Relaxed structures from a DFT study of AlMe2(OiPr) adsorbed on α-cristobalite SiO2(101) with 4.9 Si-CH3 per nm²

They can include metastable forms and reference structures, such as a clean host or a free molecule. Learned potentials proposed many of the starting structures, and made any amorphous part.

A slab (AlC13H45O57Si32), relaxed in r2SCAN+rVV10 with the first 40 atoms held:
148
Lattice="12.8567 0 0 -2.0524 12.6918 0 0 0 33" pbc="T T F"
H 7.08 2.814 5
H 3.353 5.987 5
H -0.375 9.16 5
H 8.755 12.333 5
H 1.73 0.184 5.474
H 10.859 3.357 5.474
H 7.132 6.53 5.474
H 3.405 9.703 5.474
O 5.86 1.102 6.332
O 2.133 4.275 6.332
O 11.262 7.448 6.332
O 7.535 10.621 6.332
Si 6.589 2.542 6.355
Si 2.862 5.715 6.355
Si -0.866 8.888 6.355
Si 8.264 12.061 6.355
Si 2.254 0.294 6.843
O 9.267 0.518 6.773
Si 11.383 3.467 6.843
O 5.539 3.691 6.773
Si 7.656 6.64 6.843
O 1.812 6.864 6.773
Si 3.929 9.813 6.843
O 10.941 10.037 6.773
O 0 2.816 6.898
O 9.129 5.989 6.898
O 5.402 9.162 6.898
O 1.675 12.335 6.898
Si 5.232 0.017 7.345
O 2.383 1.84 7.29
Si 1.505 3.19 7.345
O 11.512 5.013 7.29
Si 10.634 6.363 7.345
O 7.785 8.186 7.29
Si 6.907 9.536 7.345
O 4.058 11.358 7.29
O 7.806 2.577 7.414
O 4.078 5.75 7.414
O 0.351 8.923 7.414
O 9.48 12.096 7.414
Si 9.103 1.719 7.842
Si 5.376 4.892 7.84
Si 1.648 8.066 7.84
Si 10.778 11.239 7.842
O 10.408 2.672 7.865
O 6.679 5.847 7.866
O 2.954 9.017 7.865
O -0.774 12.191 7.865
O 5.273 0.63 8.843
O 1.546 3.808 8.84
O 10.678 6.982 8.84
O 6.956 10.153 8.841
O 8.892 1.12 9.322
O 5.168 4.287 9.319
O 1.433 7.471 9.321
O 10.567 10.64 9.323
Si 4.746 0.366 10.345
Si 1.019 3.536 10.341
Si 10.148 6.708 10.339
Si 6.423 9.89 10.339
O 0.271 2.107 10.367
O 9.392 5.283 10.355
O 5.661 8.466 10.364
O 1.945 11.628 10.381
O 11.011 0.591 10.817
Si 9.548 1.274 10.789
O 3.715 1.532 10.771
O 7.284 3.762 10.826
Si 5.821 4.44 10.786
O -0.018 4.696 10.77
O 3.55 6.937 10.81
Si 2.084 7.619 10.789
O 9.113 7.87 10.771
O -0.172 10.109 10.819
Si -1.636 10.79 10.791
O 5.393 11.057 10.758
O 9.705 2.827 11.218
O 5.976 5.998 11.203
O 2.244 9.167 11.234
O -1.483 12.341 11.226
Si 12.498 0.979 11.349
Si 8.776 4.155 11.344
Si 5.041 7.32 11.321
O 5.964 0.404 11.412
O 2.236 3.576 11.408
O 11.36 6.737 11.413
O 7.631 9.911 11.415
Si 1.313 10.498 11.357
O 8.58 0.529 11.844
O 4.849 3.702 11.841
O 1.121 6.865 11.838
O 10.25 10.04 11.84
Si 3.549 2.729 11.859
Si -0.18 5.892 11.859
Si 8.952 9.068 11.857
Si 5.228 12.25 11.851
C 12.41 1.55 13.101
C 8.711 4.73 13.096
C 4.957 7.841 13.096
C 1.216 11.056 13.111
H 11.578 2.248 13.216
H 7.853 5.391 13.239
H 4.107 8.514 13.236
H 0.414 11.788 13.219
H 0.461 2.058 13.428
H 9.607 5.276 13.392
H 5.861 8.338 13.449
H 2.139 11.518 13.464
C 3.366 2.098 13.577
C -0.346 5.267 13.582
C 8.771 8.437 13.578
H 4.253 10.85 13.631
C 5.053 11.587 13.56
H 2.561 1.369 13.665
H 11.72 4.523 13.681
H 4.808 6.918 13.672
H 7.985 7.686 13.664
H 12.232 0.703 13.768
H 8.589 3.879 13.77
H 0.987 10.208 13.761
H 4.293 1.616 13.895
H 0.593 4.807 13.898
H 9.707 7.977 13.903
H 5.983 11.103 13.864
H 3.167 2.921 14.268
H -0.557 6.09 14.268
H 8.543 9.253 14.267
H 4.843 12.388 14.273
H 5.662 4.003 14.418
H 1.847 7.553 14.39
C 2.066 7.74 15.446
C 5.896 3.992 15.484
H 6.537 6.034 15.54
H 6.895 3.572 15.619
H 1.708 8.745 15.684
Al 3.957 7.509 15.841
O 4.501 5.888 15.868
H 5.175 3.342 15.987
H 1.462 7.03 16.018
H 4.939 9.884 15.987
C 5.812 5.39 16.069
H 6.213 8.685 16.222
C 5.166 8.917 16.442
H 5.098 9.057 17.526
C 6.156 5.403 17.551
H 7.163 5.019 17.725
H 6.104 6.418 17.951
H 5.446 4.779 18.098

A slab (AlC13H45O57Si32), relaxed in r2SCAN+rVV10 with the first 40 atoms held:
148
Lattice="12.8567 0 0 -2.0524 12.6918 0 0 0 33" pbc="T T F"
H 7.08 2.814 5
H 3.353 5.987 5
H -0.375 9.16 5
H 8.755 12.333 5
H 1.73 0.184 5.474
H 10.859 3.357 5.474
H 7.132 6.53 5.474
H 3.405 9.703 5.474
O 5.86 1.102 6.332
O 2.133 4.275 6.332
O 11.262 7.448 6.332
O 7.535 10.621 6.332
Si 6.589 2.542 6.355
Si 2.862 5.715 6.355
Si -0.866 8.888 6.355
Si 8.264 12.061 6.355
Si 2.254 0.294 6.843
O 9.267 0.518 6.773
Si 11.383 3.467 6.843
O 5.539 3.691 6.773
Si 7.656 6.64 6.843
O 1.812 6.864 6.773
Si 3.929 9.813 6.843
O 10.941 10.037 6.773
O 0 2.816 6.898
O 9.129 5.989 6.898
O 5.402 9.162 6.898
O 1.675 12.335 6.898
Si 5.232 0.017 7.345
O 2.383 1.84 7.29
Si 1.505 3.19 7.345
O 11.512 5.013 7.29
Si 10.634 6.363 7.345
O 7.785 8.186 7.29
Si 6.907 9.536 7.345
O 4.058 11.358 7.29
O 7.806 2.577 7.414
O 4.078 5.75 7.414
O 0.351 8.923 7.414
O 9.48 12.096 7.414
Si 9.103 1.719 7.842
Si 5.376 4.892 7.84
Si 1.648 8.066 7.84
Si 10.778 11.239 7.842
O 10.408 2.672 7.865
O 6.679 5.847 7.866
O 2.954 9.017 7.865
O -0.774 12.191 7.865
O 5.273 0.628 8.843
O 1.545 3.808 8.841
O 10.677 6.982 8.84
O 6.955 10.153 8.841
O 8.892 1.12 9.323
O 5.167 4.285 9.318
O 1.433 7.47 9.321
O 10.569 10.64 9.323
Si 4.747 0.362 10.345
Si 1.019 3.533 10.341
Si 10.149 6.704 10.339
Si 6.423 9.886 10.338
O 0.275 2.101 10.367
O 9.397 5.276 10.353
O 5.665 8.46 10.361
O 1.947 11.624 10.381
O 11.011 0.589 10.814
Si 9.548 1.27 10.79
O 3.715 1.527 10.771
O 7.286 3.758 10.823
Si 5.821 4.435 10.785
O -0.019 4.69 10.773
O 3.551 6.935 10.808
Si 2.085 7.616 10.788
O 9.111 7.862 10.774
O -0.171 10.107 10.821
Si -1.636 10.787 10.792
O 5.39 11.049 10.76
O 9.703 2.821 11.223
O 5.976 5.993 11.201
O 2.245 9.163 11.235
O -1.484 12.337 11.232
Si 12.498 0.977 11.349
Si 8.776 4.152 11.343
Si 5.043 7.315 11.318
O 5.965 0.4 11.412
O 2.238 3.574 11.406
O 11.362 6.735 11.411
O 7.632 9.908 11.414
Si 1.315 10.494 11.358
O 8.582 0.52 11.842
O 4.852 3.696 11.84
O 1.124 6.859 11.838
O 10.251 10.033 11.839
Si 3.549 2.725 11.858
Si -0.179 5.889 11.86
Si 8.951 9.063 11.858
Si 5.228 12.243 11.852
C 12.406 1.551 13.099
C 8.708 4.732 13.094
C 4.965 7.831 13.096
C 1.223 11.05 13.114
H 11.573 2.248 13.211
H 7.852 5.396 13.231
H 4.105 8.489 13.248
H 0.408 11.766 13.231
H 0.455 2.061 13.428
H 9.605 5.277 13.391
H 5.863 8.341 13.442
H 2.14 11.53 13.457
C 3.361 2.09 13.574
C -0.348 5.266 13.583
C 8.771 8.436 13.581
H 4.255 10.841 13.632
C 5.052 11.582 13.561
H 2.551 1.366 13.656
H 11.715 4.526 13.683
H 4.837 6.901 13.666
H 7.982 7.688 13.67
H 12.227 0.706 13.768
H 8.582 3.884 13.77
H 1.018 10.197 13.765
H 4.284 1.6 13.892
H 0.589 4.804 13.901
H 9.706 7.974 13.906
H 5.984 11.101 13.867
H 3.166 2.911 14.269
H -0.557 6.091 14.268
H 8.546 9.255 14.268
H 4.839 12.381 14.274
H 5.692 3.915 14.407
H 1.891 7.482 14.407
C 5.926 3.908 15.472
H 6.587 5.944 15.51
C 2.12 7.682 15.459
H 6.92 3.477 15.61
H 1.771 8.693 15.686
Al 4.013 7.443 15.838
O 4.551 5.82 15.851
H 5.199 3.271 15.98
C 5.859 5.311 16.049
H 1.515 6.985 16.045
H 5.006 9.812 15.985
H 6.275 8.606 16.211
C 5.231 8.843 16.438
C 6.214 5.33 17.527
H 5.171 8.983 17.522
H 7.219 4.939 17.695
H 6.173 6.348 17.922
H 5.503 4.715 18.084

A slab (AlC13H45O57Si32), relaxed in r2SCAN+rVV10 with the first 40 atoms held:
148
Lattice="12.8567 0 0 -2.0524 12.6918 0 0 0 33" pbc="T T F"
H 7.08 2.814 5
H 3.353 5.987 5
H -0.375 9.16 5
H 8.755 12.333 5
H 1.73 0.184 5.474
H 10.859 3.357 5.474
H 7.132 6.53 5.474
H 3.405 9.703 5.474
O 5.86 1.102 6.332
O 2.133 4.275 6.332
O 11.262 7.448 6.332
O 7.535 10.621 6.332
Si 6.589 2.542 6.355
Si 2.862 5.715 6.355
Si -0.866 8.888 6.355
Si 8.264 12.061 6.355
Si 2.254 0.294 6.843
O 9.267 0.518 6.773
Si 11.383 3.467 6.843
O 5.539 3.691 6.773
Si 7.656 6.64 6.843
O 1.812 6.864 6.773
Si 3.929 9.813 6.843
O 10.941 10.037 6.773
O 0 2.816 6.898
O 9.129 5.989 6.898
O 5.402 9.162 6.898
O 1.675 12.335 6.898
Si 5.232 0.017 7.345
O 2.383 1.84 7.29
Si 1.505 3.19 7.345
O 11.512 5.013 7.29
Si 10.634 6.363 7.345
O 7.785 8.186 7.29
Si 6.907 9.536 7.345
O 4.058 11.358 7.29
O 7.806 2.577 7.414
O 4.078 5.75 7.414
O 0.351 8.923 7.414
O 9.48 12.096 7.414
Si 5.373 4.895 7.831
Si 1.648 8.068 7.84
Si 10.776 11.236 7.835
Si 9.101 1.716 7.867
O 10.409 2.666 7.867
O 6.68 5.843 7.863
O 2.954 9.02 7.863
O -0.775 12.189 7.865
O 5.272 0.649 8.827
O 1.551 3.812 8.843
O 10.687 7.018 8.824
O 7.005 10.111 8.844
O 5.124 4.298 9.3
O 1.435 7.495 9.328
O 10.54 10.614 9.3
O 8.925 1.172 9.402
Si 4.758 0.483 10.342
Si 1 3.59 10.346
O 9.368 5.362 10.317
Si 10.141 6.778 10.322
O 0.189 2.192 10.362
Si 6.474 10.016 10.356
O 1.953 11.759 10.494
O 5.553 8.709 10.558
O 5.621 11.372 10.577
O 3.772 1.697 10.711
Si 5.784 4.566 10.745
O -0.153 10.176 10.744
Si -1.632 10.82 10.744
O 7.231 3.851 10.779
O 0.004 4.793 10.754
O 3.545 7.024 10.831
Si 2.082 7.698 10.792
O 9.118 7.952 10.752
Si 9.534 1.402 10.885
O 5.992 6.146 11.038
O 10.975 0.712 11.051
O -1.5 12.389 11.09
O 2.25 9.258 11.198
O 9.628 2.957 11.27
Si 8.693 4.294 11.33
O 6.02 0.57 11.355
Si 12.545 1.036 11.383
O 11.346 6.8 11.402
Si 5.025 7.412 11.378
O 7.682 10.008 11.432
Si 1.295 10.565 11.371
O 2.185 3.59 11.453
O 4.788 3.925 11.838
O 1.103 6.976 11.849
O 10.3 10.09 11.842
Si 5.2 12.329 11.81
Si 3.574 2.842 11.852
Si -0.181 5.979 11.853
Si 8.987 9.132 11.867
O 8.552 0.697 12.068
H 4.049 10.537 12.842
H 7.813 5.839 12.937
C 8.488 4.984 13.018
C -0.043 1.501 13.135
C 1.102 11.02 13.148
C 4.973 7.678 13.202
C 4.791 11.244 13.226
H 0.256 11.703 13.264
H 1.024 1.491 13.351
H 12.438 2.494 13.37
C 3.594 2.108 13.537
H 9.411 5.318 13.49
H 4.119 8.295 13.485
H 5.658 10.666 13.545
H 2.996 1.202 13.624
C -0.341 5.374 13.581
H 5.871 8.162 13.588
C 8.855 8.497 13.586
H 1.985 11.5 13.569
H 10.419 3.128 13.679
H 8.016 4.242 13.663
H 11.664 4.713 13.738
H 4.866 6.711 13.7
H 0.885 10.127 13.739
H 8.034 11.424 13.681
H 12.326 0.788 13.802
H 4.634 1.841 13.751
H 7.987 7.861 13.751
H 9.747 7.91 13.819
H 0.564 4.835 13.871
Al 8.936 1.001 14.081
H 4.386 11.781 14.077
H 3.263 2.815 14.3
H -0.447 6.226 14.257
H 8.805 9.332 14.287
O 7.263 1.303 14.485
C 10.049 2.557 14.527
C 7.72 11.978 14.571
H 10.915 2.251 15.119
H 9.466 3.249 15.143
H 7.08 11.31 15.155
H 8.621 12.152 15.169
H 5.569 3.133 15.412
H 7.214 3.703 15.71
H 5.052 0.58 15.782
C 6.972 1.559 15.851
C 6.46 2.981 16.024
H 4.328 12.217 16.298
C 5.972 0.535 16.37
H 7.891 1.461 16.462
H 6.206 3.183 17.067
H 5.721 0.725 17.416

A slab (AlC13H45O57Si32), relaxed in r2SCAN+rVV10 with the first 40 atoms held:
148
Lattice="12.8567 0 0 -2.0524 12.6918 0 0 0 33" pbc="T T F"
H 7.08 2.814 5
H 3.353 5.987 5
H -0.375 9.16 5
H 8.755 12.333 5
H 1.73 0.184 5.474
H 10.859 3.357 5.474
H 7.132 6.53 5.474
H 3.405 9.703 5.474
O 5.86 1.102 6.332
O 2.133 4.275 6.332
O 11.262 7.448 6.332
O 7.535 10.621 6.332
Si 6.589 2.542 6.355
Si 2.862 5.715 6.355
Si -0.866 8.888 6.355
Si 8.264 12.061 6.355
Si 2.254 0.294 6.843
O 9.267 0.518 6.773
Si 11.383 3.467 6.843
O 5.539 3.691 6.773
Si 7.656 6.64 6.843
O 1.812 6.864 6.773
Si 3.929 9.813 6.843
O 10.941 10.037 6.773
O 0 2.816 6.898
O 9.129 5.989 6.898
O 5.402 9.162 6.898
O 1.675 12.335 6.898
Si 5.232 0.017 7.345
O 2.383 1.84 7.29
Si 1.505 3.19 7.345
O 11.512 5.013 7.29
Si 10.634 6.363 7.345
O 7.785 8.186 7.29
Si 6.907 9.536 7.345
O 4.058 11.358 7.29
O 7.806 2.577 7.414
O 4.078 5.75 7.414
O 0.351 8.923 7.414
O 9.48 12.096 7.414
Si 9.103 1.721 7.84
Si 5.375 4.892 7.841
Si 1.648 8.065 7.841
Si 10.778 11.238 7.84
O 10.409 2.671 7.866
O 6.68 5.845 7.865
O 2.953 9.018 7.865
O -0.775 12.193 7.866
O 5.282 0.64 8.839
O 1.551 3.796 8.845
O 10.676 6.984 8.841
O 6.948 10.154 8.84
O 8.885 1.129 9.322
O 5.159 4.291 9.32
O 1.438 7.459 9.32
O 10.572 10.633 9.319
Si 4.758 0.349 10.337
Si 1.037 3.53 10.349
Si 10.161 6.694 10.343
Si 6.43 9.866 10.341
O 1.961 11.61 10.333
O 0.286 2.102 10.399
O 9.435 5.253 10.351
O 5.69 8.433 10.358
O 11.012 0.588 10.789
Si 9.544 1.264 10.787
O 3.716 1.499 10.784
O 7.296 3.759 10.784
Si 5.828 4.431 10.782
O 0.001 4.691 10.772
O 3.565 6.923 10.804
Si 2.102 7.605 10.784
O 9.115 7.836 10.798
O -0.155 10.102 10.808
Si -1.623 10.771 10.784
O 5.388 11.015 10.787
O 5.976 5.979 11.228
O 2.261 9.157 11.213
O -1.48 12.324 11.222
Si 12.496 0.955 11.335
O 9.697 2.807 11.254
Si 8.775 4.147 11.337
Si 5.051 7.312 11.341
Si 1.338 10.489 11.326
O 5.971 0.375 11.41
O 2.259 3.566 11.41
O 11.381 6.736 11.408
O 7.655 9.906 11.399
O 8.591 0.495 11.834
O 4.877 3.664 11.837
O 1.139 6.858 11.843
O 10.273 10.012 11.833
Si 3.567 2.709 11.86
Si -0.163 5.89 11.856
Si 8.961 9.056 11.863
Si 5.233 12.221 11.865
C 12.36 1.452 13.114
C 8.642 4.761 13.068
H 7.932 5.589 13.096
C 4.958 7.892 13.09
C 1.273 11.079 13.069
H 11.559 2.187 13.227
H 4.119 8.582 13.201
H 0.482 11.823 13.172
H 5.861 8.412 13.412
H 2.208 11.538 13.394
H 0.422 1.865 13.531
H 9.589 5.116 13.476
C 3.376 2.093 13.585
H 11.71 4.504 13.645
C -0.34 5.234 13.569
C 8.774 8.485 13.602
C 5.073 11.616 13.595
H 12.101 0.534 13.659
H 2.565 1.37 13.679
H 8.263 3.97 13.718
H 7.961 7.771 13.731
H 1.042 10.253 13.745
H 4.307 10.849 13.705
H 4.79 7.048 13.763
H 4.297 1.604 13.909
H 0.588 4.741 13.869
H 9.697 8.011 13.943
H 6.025 11.194 13.925
H 8.58 9.346 14.248
H 9.186 1.449 14.286
H 3.176 2.92 14.27
H -0.537 6.038 14.282
H 4.831 12.443 14.267
H 10.985 10.586 14.628
H -1.006 12.075 15.038
C 9.411 1.723 15.322
H 9.285 2.804 15.416
C -1.403 11.142 15.445
H -0.562 10.56 15.829
Al 11.184 1.146 15.87
H 8.646 1.248 15.944
O 9.342 12.148 16.002
H -0.299 3.305 16.062
H 0.739 1.907 16.351
H 9.448 9.521 16.439
C -0.259 2.317 16.53
C 10.439 11.43 16.539
C 9.924 10.156 17.188
H -1.923 12.037 17.315
H -0.341 2.48 17.61
H 10.74 9.597 17.65
H 9.185 10.392 17.954

A slab (C8H32O56Si32), relaxed in r2SCAN+rVV10 with the first 40 atoms held:
128
Lattice="12.8567 0 0 -2.0524 12.6918 0 0 0 26" pbc="T T F"
H 7.08 2.814 5
H 3.353 5.987 5
H -0.375 9.16 5
H 8.755 12.333 5
H 1.73 0.184 5.474
H 10.859 3.357 5.474
H 7.132 6.53 5.474
H 3.405 9.703 5.474
O 5.86 1.102 6.332
O 2.133 4.275 6.332
O 11.262 7.448 6.332
O 7.535 10.621 6.332
Si 6.589 2.542 6.355
Si 2.862 5.715 6.355
Si -0.866 8.888 6.355
Si 8.264 12.061 6.355
Si 2.254 0.294 6.843
O 9.267 0.518 6.773
Si 11.383 3.467 6.843
O 5.539 3.691 6.773
Si 7.656 6.64 6.843
O 1.812 6.864 6.773
Si 3.929 9.813 6.843
O 10.941 10.037 6.773
O 0 2.816 6.898
O 9.129 5.989 6.898
O 5.402 9.162 6.898
O 1.675 12.335 6.898
Si 5.232 0.017 7.345
O 2.383 1.84 7.29
Si 1.505 3.19 7.345
O 11.512 5.013 7.29
Si 10.634 6.363 7.345
O 7.785 8.186 7.29
Si 6.907 9.536 7.345
O 4.058 11.358 7.29
O 7.806 2.577 7.414
O 4.078 5.75 7.414
O 0.351 8.923 7.414
O 9.48 12.096 7.414
Si 9.103 1.72 7.841
Si 5.375 4.893 7.841
Si 1.648 8.066 7.841
Si 10.777 11.239 7.841
O 10.408 2.672 7.865
O 6.68 5.846 7.865
O 2.953 9.018 7.865
O -0.774 12.191 7.865
O 5.276 0.632 8.842
O 1.548 3.805 8.842
O 10.678 6.977 8.842
O 6.95 10.152 8.841
O 8.892 1.119 9.321
O 5.165 4.295 9.322
O 1.437 7.467 9.321
O 10.566 10.64 9.322
Si 4.743 0.364 10.341
Si 1.016 3.537 10.34
Si 10.145 6.71 10.341
Si 6.418 9.883 10.34
O 0.261 2.111 10.366
O 9.389 5.286 10.369
O 5.664 8.457 10.365
O 1.935 11.631 10.368
O 11.006 0.59 10.821
Si 9.544 1.273 10.789
O 3.712 1.531 10.764
O 7.278 3.764 10.824
Si 5.816 4.447 10.791
O -0.016 4.703 10.764
O 3.551 6.937 10.822
Si 2.088 7.619 10.79
O 9.115 7.878 10.762
O -0.177 10.109 10.822
Si -1.639 10.793 10.79
O 5.386 11.048 10.767
O 9.699 2.826 11.218
O 5.971 5.999 11.224
O 2.243 9.172 11.221
O -1.483 12.345 11.222
Si 12.495 0.98 11.347
Si 8.768 4.152 11.348
Si 5.04 7.327 11.347
Si 1.312 10.499 11.348
O 5.955 0.396 11.414
O 2.228 3.568 11.414
O 11.358 6.742 11.414
O 7.63 9.915 11.414
O 8.573 0.528 11.84
O 4.844 3.701 11.841
O 1.118 6.873 11.84
O 10.247 10.047 11.841
Si 3.548 2.725 11.853
Si -0.179 5.898 11.853
Si 8.95 9.071 11.852
Si 5.223 12.245 11.854
C 12.413 1.547 13.101
C 8.69 4.711 13.105
C 4.957 7.899 13.099
C 1.231 11.063 13.102
H 11.589 2.252 13.22
H 7.847 5.393 13.238
H 4.14 8.615 13.211
H 0.398 11.759 13.226
H 0.47 2.043 13.428
H 9.593 5.232 13.424
H 5.875 8.388 13.428
H 2.14 11.571 13.426
C 3.38 2.085 13.571
C -0.348 5.259 13.572
C 8.78 8.426 13.568
C 5.056 11.612 13.575
H 2.581 1.349 13.664
H 11.703 4.531 13.667
H 7.987 7.684 13.655
H 4.249 10.886 13.676
H 12.228 0.699 13.764
H 8.536 3.856 13.768
H 4.759 7.057 13.765
H 1.058 10.213 13.766
H 4.313 1.606 13.876
H 0.582 4.773 13.875
H 9.716 7.953 13.875
H 5.986 11.125 13.878
H 3.179 2.9 14.27
H -0.541 6.077 14.27
H 8.57 9.237 14.269
H 4.868 12.433 14.27

The free adsorbate (AlC5H13O), relaxed in r2SCAN+rVV10:
20
AlC5H13O
Al -0.949 1.071 -0.305
C -2.862 1.273 -0.559
H -3.29 1.985 0.153
H -3.394 0.327 -0.446
H -3.093 1.666 -1.554
C 0.35 2.524 -0.351
H -0.106 3.492 -0.567
H 1.121 2.351 -1.107
H 0.876 2.618 0.603
C 1.173 -2.161 -0.755
C 0.92 -1.006 0.199
C 1.051 -1.434 1.651
O -0.386 -0.506 -0.025
H 2.176 -2.57 -0.618
H 1.071 -1.833 -1.791
H 0.445 -2.954 -0.575
H 1.661 -0.216 -0.001
H 0.874 -0.589 2.318
H 0.315 -2.208 1.876
H 2.048 -1.829 1.854
